Relaxed point defects in Ca2SnS4 (Pnma)

Each is one defect in a periodic cell, named by the atoms that it adds and removes. Nearby atoms may have rearranged, and its site needn't be the most stable one. Unless it was free, the lattice is the bulk crystal's, which may come from another functional.

Na in place of one Ca atom (Ca15NaS32Sn8, charge +1), loosely relaxed in r2SCAN+rVV10:
56
Lattice="0 8.1544 -6.5416 0 8.1544 6.5416 13.8653 0 0" pbc="T T T"
Ca 0.009 8.229 -6.426
S 6.055 6.174 -4.95
S 2.363 7.895 -4.864
S 9.35 7.973 -4.947
S 12.974 6.139 -4.761
S 5.797 10.211 -4.778
Sn 1.324 6.046 -3.79
Ca 7.042 8.207 -3.282
Na 3.525 9.883 -3.349
Ca 6.959 12.234 -3.263
Ca 10.691 6.153 -3.226
Sn 12.429 10.375 -2.868
S 1.013 10.861 -2.445
S 8.257 6.118 -1.824
S 0.91 2.087 -1.665
S 11.46 3.873 -1.744
S 11.775 8.425 -1.662
S 4.606 12.061 -1.661
S 4.541 3.847 -1.63
S 4.774 8.283 -1.601
S 7.919 10.244 -1.552
S 11.46 12.14 -1.6
S 1.347 6.052 -1.386
S 1.256 14.372 -1.322
Sn 5.675 1.993 -0.57
Sn 5.703 10.243 -0.569
Ca 3.941 6.159 -0.208
Ca 13.654 4.09 -0.067
Ca 9.97 2.042 -0.041
Ca 13.791 12.349 0.039
Ca 3.814 14.213 -0.021
Ca 0.083 8.059 0.077
Ca 10.131 10.198 0.094
Sn 8.218 6.118 0.536
Sn 8.226 14.268 0.548
S 12.377 2.08 1.347
S 12.7 10.154 1.403
S 9.324 4.282 1.617
S 6.026 6.074 1.555
S 9.243 8.01 1.622
S 2.292 12.307 1.618
S 9.293 12.413 1.646
S 12.875 6.146 1.713
S 2.415 7.682 1.696
S 5.605 10.208 1.796
S 1.67 3.695 2.405
Sn 1.095 6.105 2.902
Ca 6.863 8.148 3.225
Ca 3.168 10.134 3.228
Ca 6.9 12.252 3.249
Ca 10.594 6.195 3.344
Sn 12.621 10.173 3.791
S 8.176 6.159 4.729
S 4.561 8.297 4.913
S 11.57 8.329 4.901
S 7.814 10.185 4.853

Na in place of one Ca atom (Ca15NaS32Sn8, charge +3), loosely relaxed in r2SCAN+rVV10:
56
Lattice="0 8.1544 -6.5416 0 8.1544 6.5416 13.8653 0 0" pbc="T T T"
Ca 0 8.251 -6.416
S 9.356 7.965 -4.967
S 2.382 7.87 -4.848
S 5.784 10.188 -4.773
S 12.991 6.146 -4.75
Sn 1.328 6.018 -3.76
Ca 7.084 8.199 -3.289
Na 3.497 9.89 -3.327
Ca 10.708 6.17 -3.215
Sn 12.405 10.368 -2.862
S 0.989 10.875 -2.441
S 11.431 3.872 -1.75
S 8.252 6.099 -1.837
S 0.891 2.114 -1.653
S 4.626 12.06 -1.662
S 4.519 3.823 -1.632
S 4.82 8.275 -1.613
S 11.774 8.42 -1.647
S 11.432 12.136 -1.595
S 7.922 10.255 -1.538
S 1.36 6.042 -1.371
S 1.262 14.407 -1.309
Sn 5.653 1.98 -0.576
Sn 5.71 10.242 -0.546
Ca 3.94 6.141 -0.207
Ca 9.966 2.042 -0.063
Ca 13.618 4.121 -0.044
Ca 13.788 12.364 0.017
Ca 3.803 14.202 -0.021
Ca 0.125 8.096 0.061
Ca 10.16 10.177 0.111
Sn 8.235 6.113 0.522
Sn 8.241 14.257 0.523
S 12.354 2.086 1.352
S 12.715 10.177 1.398
S 6.043 6.053 1.538
S 9.316 4.264 1.615
S 9.239 7.998 1.628
S 2.294 12.299 1.616
S 9.275 12.404 1.647
S 6.067 14.342 1.57
S 12.895 6.209 1.719
S 2.453 7.685 1.692
S 5.581 10.209 1.806
S 1.653 3.711 2.416
Sn 1.114 6.133 2.907
Ca 6.857 8.141 3.207
Ca 3.132 10.104 3.226
Ca 6.966 4.075 3.265
Ca 10.624 6.189 3.335
Ca 6.874 12.252 3.253
Sn 12.614 10.189 3.779
S 8.181 6.154 4.708
S 4.559 8.273 4.91
S 11.574 8.338 4.9
S 7.79 10.177 4.852

Na in place of one Ca atom (Ca15NaS32Sn8, charge +2, atomic moments summing to 0.6 μB), loosely relaxed in r2SCAN+rVV10:
56
Lattice="0 8.1544 -6.5416 0 8.1544 6.5416 13.8653 0 0" pbc="T T T"
Ca 13.859 8.237 -6.429
S 9.348 7.975 -4.953
S 2.368 7.881 -4.864
S 12.976 6.141 -4.759
S 5.812 10.195 -4.779
Sn 1.316 6.033 -3.774
Na 3.516 9.885 -3.367
Ca 6.895 4.098 -3.286
Ca 7.069 8.193 -3.28
Ca 10.698 6.16 -3.218
Sn 12.422 10.373 -2.864
S 1.008 10.863 -2.439
S 8.251 6.11 -1.825
S 0.898 2.093 -1.664
S 11.449 3.877 -1.743
S 11.766 8.424 -1.659
S 4.626 12.061 -1.655
S 4.534 3.838 -1.63
S 4.792 8.288 -1.616
S 11.446 12.138 -1.598
S 7.917 10.252 -1.545
S 1.357 6.054 -1.379
S 1.257 14.385 -1.314
Sn 5.674 1.991 -0.582
Sn 5.711 10.236 -0.547
Ca 3.94 6.154 -0.206
Ca 9.974 2.046 -0.05
Ca 13.648 4.099 -0.06
Ca 13.788 12.352 0.032
Ca 3.804 14.218 -0.023
Ca 0.082 8.066 0.077
Ca 10.148 10.186 0.1
Sn 8.222 6.116 0.535
Sn 8.24 14.265 0.536
S 12.373 2.083 1.35
S 12.701 10.164 1.403
S 9.316 4.27 1.616
S 6.031 6.068 1.551
S 9.239 8.005 1.625
S 2.296 12.314 1.616
S 9.287 12.409 1.643
S 6.064 14.332 1.577
S 12.878 6.155 1.719
S 2.426 7.684 1.692
S 5.596 10.21 1.808
S 1.671 3.702 2.416
Sn 1.1 6.117 2.905
Ca 6.863 8.146 3.22
Ca 3.146 10.125 3.226
Ca 6.97 4.083 3.267
Ca 10.605 6.192 3.341
Sn 12.611 10.18 3.787
S 8.175 6.155 4.721
S 4.559 8.294 4.911
S 11.561 8.335 4.9
S 7.812 10.18 4.851
